Relaxed surfaces of HfGeO4 (I41/a)

Miller indices refer to the conventional cell with roughly a = 4.9 Å, c = 10.5 Å. A slab's termination, or an adsorbate's site, needn't be the most stable one. Unless it was free, the lattice is the bulk crystal's, which may come from another functional.

A (001) slab (4 Ge, 4 Hf and 16 O atoms), relaxed in RPBE:
24
Lattice="4.9309 0 0 0 4.9309 0 0 0 24.8121" pbc="T T F"
O 1.083 2.495 7.455
O 3.848 4.901 7.455
Ge 0 1.233 8.174
Hf 2.465 3.698 8.451
O 1.252 0.315 9.146
O 3.679 2.15 9.146
O 1.366 2.832 10.231
O 3.565 4.565 10.231
Ge 0 3.698 11.034
Hf 2.465 1.233 11.065
O 0.858 0.105 11.9
O 4.073 2.36 11.9
O 3.324 0.105 12.912
O 1.607 2.36 12.912
Hf 0 1.233 13.747
Ge 2.465 3.698 13.779
O 3.831 2.832 14.581
O 1.1 4.565 14.581
O 3.717 0.315 15.666
O 1.214 2.15 15.666
Hf 0 3.698 16.361
Ge 2.465 1.233 16.638
O 3.549 2.495 17.357
O 1.382 4.901 17.357

A (001) slab with H added as an adsorbate (8 Ge, 1 H, 8 Hf and 32 O atoms), relaxed in RPBE with the first 32 atoms held:
49
Lattice="4.9309 4.9309 0 -4.9309 4.9309 0 0 0 24.8121" pbc="T T F"
O 1.083 2.495 6.205
O -1.083 4.901 6.205
O 3.848 4.901 6.205
O 1.083 7.426 6.205
Ge 0 1.233 6.924
Ge 0 6.164 6.924
Hf -2.465 3.698 7.201
Hf 2.465 3.698 7.201
O -1.252 2.15 7.896
O -3.679 5.246 7.896
O 1.252 5.246 7.896
O -1.252 7.081 7.896
O 1.366 2.832 8.981
O -1.366 4.565 8.981
O 3.565 4.565 8.981
O 1.366 7.762 8.981
Ge 0 3.698 9.784
Hf -2.465 6.164 9.815
Hf 2.465 6.164 9.815
Ge 0 8.629 9.784
O -0.858 2.36 10.65
O -4.073 5.036 10.65
O 0.858 5.036 10.65
O -0.858 7.291 10.65
O 1.607 2.36 11.662
O -1.607 5.036 11.662
O 3.324 5.036 11.662
O 1.607 7.291 11.662
Hf 0 1.233 12.497
Ge -2.465 3.698 12.529
Ge 2.465 3.698 12.529
Hf 0 6.164 12.497
O -1.08 2.852 13.33
O 1.121 4.562 13.34
O -1.118 7.76 13.326
O -3.789 4.607 13.354
O -1.13 5.311 14.418
O 3.746 5.306 14.418
O 1.23 7.097 14.369
O 1.231 2.149 14.531
Hf 0.025 3.724 15.113
Hf -0.038 8.621 15.054
Ge 2.465 6.202 15.379
Ge -2.328 6.267 15.545
O -1.439 2.572 16.123
O 1.398 4.94 16.113
O -1.253 7.597 16.22
O -3.808 4.569 16.5
H -3.208 4.083 17.09

A (001) slab with H added as an adsorbate (8 Ge, 1 H, 8 Hf and 32 O atoms, net moment 1 μB), relaxed in RPBE with the first 32 atoms held:
49
Lattice="4.9309 4.9309 0 -4.9309 4.9309 0 0 0 24.8121" pbc="T T F"
O 1.083 2.495 6.205
O -1.083 4.901 6.205
O 3.848 4.901 6.205
O 1.083 7.426 6.205
Ge 0 1.233 6.924
Ge 0 6.164 6.924
Hf -2.465 3.698 7.201
Hf 2.465 3.698 7.201
O -1.252 2.15 7.896
O -3.679 5.246 7.896
O 1.252 5.246 7.896
O -1.252 7.081 7.896
O 1.366 2.832 8.981
O -1.366 4.565 8.981
O 3.565 4.565 8.981
O 1.366 7.762 8.981
Ge 0 3.698 9.784
Hf -2.465 6.164 9.815
Hf 2.465 6.164 9.815
Ge 0 8.629 9.784
O -0.858 2.36 10.65
O -4.073 5.036 10.65
O 0.858 5.036 10.65
O -0.858 7.291 10.65
O 1.607 2.36 11.662
O -1.607 5.036 11.662
O 3.324 5.036 11.662
O 1.607 7.291 11.662
Hf 0 1.233 12.497
Ge -2.465 3.698 12.529
Ge 2.465 3.698 12.529
Hf 0 6.164 12.497
O -1.079 2.854 13.332
O 1.12 4.557 13.344
O -1.115 7.76 13.317
O -3.79 4.606 13.352
O -1.133 5.314 14.418
O 3.748 5.31 14.419
O 1.228 7.095 14.367
O 1.23 2.138 14.541
Hf 0.026 3.722 15.115
Hf -0.035 8.626 15.06
Ge 2.463 6.202 15.376
Ge -2.326 6.264 15.541
O -1.438 2.57 16.124
O 1.391 4.944 16.113
O -1.293 7.616 16.178
O -3.8 4.496 16.512
H -3.155 4.012 17.055

A (001) slab (8 Ge, 8 Hf and 32 O atoms), relaxed in RPBE with the first 32 atoms held:
48
Lattice="4.9309 4.9309 0 -4.9309 4.9309 0 0 0 24.8121" pbc="T T F"
O 1.083 2.495 6.205
O -1.083 4.901 6.205
O 3.848 4.901 6.205
O 1.083 7.426 6.205
Ge 0 1.233 6.924
Ge 0 6.164 6.924
Hf -2.465 3.698 7.201
Hf 2.465 3.698 7.201
O -1.252 2.15 7.896
O -3.679 5.246 7.896
O 1.252 5.246 7.896
O -1.252 7.081 7.896
O 1.366 2.832 8.981
O -1.366 4.565 8.981
O 3.565 4.565 8.981
O 1.366 7.762 8.981
Ge 0 3.698 9.784
Hf -2.465 6.164 9.815
Hf 2.465 6.164 9.815
Ge 0 8.629 9.784
O -0.858 2.36 10.65
O -4.073 5.036 10.65
O 0.858 5.036 10.65
O -0.858 7.291 10.65
O 1.607 2.36 11.662
O -1.607 5.036 11.662
O 3.324 5.036 11.662
O 1.607 7.291 11.662
Hf 0 1.233 12.497
Ge -2.465 3.698 12.529
Ge 2.465 3.698 12.529
Hf 0 6.164 12.497
O -1.1 2.83 13.331
O -3.832 4.564 13.332
O 1.099 4.564 13.331
O -1.1 7.762 13.331
O 1.212 2.149 14.416
O -1.216 5.244 14.416
O 3.716 5.245 14.416
O 1.212 7.08 14.416
Hf -0.001 3.698 15.111
Hf -0.003 8.628 15.112
Ge -2.468 6.161 15.388
Ge 2.464 6.164 15.388
O -1.384 2.495 16.108
O -3.55 4.9 16.109
O 1.382 4.9 16.107
O -1.384 7.424 16.106
